Relaxed surfaces of MoSi2 (I4/mmm)

Miller indices refer to the conventional cell with roughly a = 3.2 Å, c = 7.9 Å. A slab's termination, or an adsorbate's site, needn't be the most stable one. Unless it was free, the lattice is the bulk crystal's, which may come from another functional.

A (101) slab (3 Mo and 6 Si atoms), relaxed in r2SCAN:
9
Lattice="3.2017 0 0 -1.6008 4.2243 0 0 0 22.4927" pbc="T T F"
Si 1.601 0.5 7.467
Mo 1.601 2.957 8.352
Si 0 1.197 9.26
Si 0 3.603 10.238
Mo 1.601 1.798 11.246
Si 1.601 4.216 12.255
Si 0 2.399 13.233
Mo 1.601 0.639 14.141
Si 1.601 3.096 15.026

A (101) slab with H2O added as an adsorbate (2 H, 9 Mo, 1 O and 18 Si atoms), relaxed in r2SCAN with the first 15 atoms held:
30
Lattice="-4.8025 4.2243 0 -4.8025 -4.2243 0 0 0 22.4927" pbc="T T F"
Si -8.004 0.5 6.217
Si -4.803 0.5 6.217
Si -1.601 0.5 6.217
Mo -6.403 -1.268 7.102
Mo -3.202 -1.268 7.102
Mo -4.803 2.957 7.102
Si -4.803 -3.028 8.01
Si -6.403 1.197 8.01
Si -3.202 1.197 8.01
Si -8.004 -0.621 8.988
Si -4.803 -0.621 8.988
Si -1.601 -0.621 8.988
Mo -6.403 -2.427 9.996
Mo -3.202 -2.427 9.996
Mo -4.803 1.798 9.996
Si -9.592 -0.009 11.008
Si -6.417 -0.01 11.009
Si -3.201 0.009 10.993
Si -4.799 -1.839 11.931
Si -6.405 2.386 11.932
Si -3.201 2.412 12.014
Mo -8.004 0.622 12.947
Mo -4.821 0.647 12.884
Mo -1.582 0.646 12.885
Si -3.203 -1.048 13.664
Si -6.292 -1.183 13.76
Si -4.912 3.04 13.76
O -7.997 0.683 15.445
H -3.96 -3.003 15.688
H -7.21 1.207 15.654

A (101) slab with H2O added as an adsorbate (2 H, 9 Mo, 1 O and 18 Si atoms), relaxed in r2SCAN with the first 15 atoms held:
30
Lattice="-4.8025 4.2243 0 -4.8025 -4.2243 0 0 0 22.4927" pbc="T T F"
Si -8.004 0.5 6.217
Si -4.803 0.5 6.217
Si -1.601 0.5 6.217
Mo -6.403 -1.268 7.102
Mo -3.202 -1.268 7.102
Mo -4.803 2.957 7.102
Si -4.803 -3.028 8.01
Si -6.403 1.197 8.01
Si -3.202 1.197 8.01
Si -8.004 -0.621 8.988
Si -4.803 -0.621 8.988
Si -1.601 -0.621 8.988
Mo -6.403 -2.427 9.996
Mo -3.202 -2.427 9.996
Mo -4.803 1.798 9.996
Si -6.403 0 11.008
Si -3.208 -0.009 10.994
Si -4.796 4.215 10.994
Si -4.792 -1.817 11.977
Si -6.404 2.396 11.99
Si -3.213 2.407 11.977
Mo -1.601 0.618 12.842
Mo -8.035 0.648 12.905
Mo -4.773 0.648 12.905
Si -6.404 -1.056 13.711
Si -3.197 -1.131 13.803
Si -4.808 3.093 13.803
H -5.609 -2.485 15.586
O -6.394 -1.902 15.58
H -2.365 1.724 15.591

A (101) slab with NH3 added as an adsorbate (3 H, 9 Mo, 1 N and 18 Si atoms), relaxed in r2SCAN with the first 15 atoms held:
31
Lattice="-4.8025 4.2243 0 -4.8025 -4.2243 0 0 0 22.4927" pbc="T T F"
Si -8.004 0.5 6.217
Si -4.803 0.5 6.217
Si -1.601 0.5 6.217
Mo -6.403 -1.268 7.102
Mo -3.202 -1.268 7.102
Mo -4.803 2.957 7.102
Si -4.803 -3.028 8.01
Si -6.403 1.197 8.01
Si -3.202 1.197 8.01
Si -8.004 -0.621 8.988
Si -4.803 -0.621 8.988
Si -1.601 -0.621 8.988
Mo -6.403 -2.427 9.996
Mo -3.202 -2.427 9.996
Mo -4.803 1.798 9.996
Si -6.397 -0.01 10.995
Si -3.202 0.001 11.008
Si -4.809 4.214 10.995
Si -4.812 -1.815 11.983
Si -6.394 2.409 11.983
Si -3.201 2.392 11.993
Mo -8.004 0.611 12.841
Mo -4.834 0.646 12.904
Mo -1.569 0.645 12.904
Si -3.202 -1.058 13.723
Si -6.411 -1.135 13.806
Si -4.795 3.09 13.806
N -3.191 -1.738 15.577
H -4.022 -2.312 15.726
H -7.16 1.911 15.709
H -3.182 -0.967 16.24

A (101) slab with NH3 added as an adsorbate (3 H, 9 Mo, 1 N and 18 Si atoms), relaxed in r2SCAN with the first 15 atoms held:
31
Lattice="-4.8025 4.2243 0 -4.8025 -4.2243 0 0 0 22.4927" pbc="T T F"
Si -8.004 0.5 6.217
Si -4.803 0.5 6.217
Si -1.601 0.5 6.217
Mo -6.403 -1.268 7.102
Mo -3.202 -1.268 7.102
Mo -4.803 2.957 7.102
Si -4.803 -3.028 8.01
Si -6.403 1.197 8.01
Si -3.202 1.197 8.01
Si -8.004 -0.621 8.988
Si -4.803 -0.621 8.988
Si -1.601 -0.621 8.988
Mo -6.403 -2.427 9.996
Mo -3.202 -2.427 9.996
Mo -4.803 1.798 9.996
Si -6.403 0.011 10.99
Si -3.186 -0.008 11.01
Si -0.016 -0.009 11.01
Si -4.801 -1.843 11.925
Si -3.204 2.382 11.926
Si -6.403 2.417 12.016
Mo -8.022 0.65 12.882
Mo -4.784 0.65 12.883
Mo -1.601 0.625 12.974
Si -6.402 -1.037 13.632
Si -3.324 -1.186 13.756
Si -4.682 3.04 13.758
N -1.61 0.782 15.366
H -5.582 -2.941 15.669
H -2.436 1.291 15.666
H -1.614 -0.119 15.832
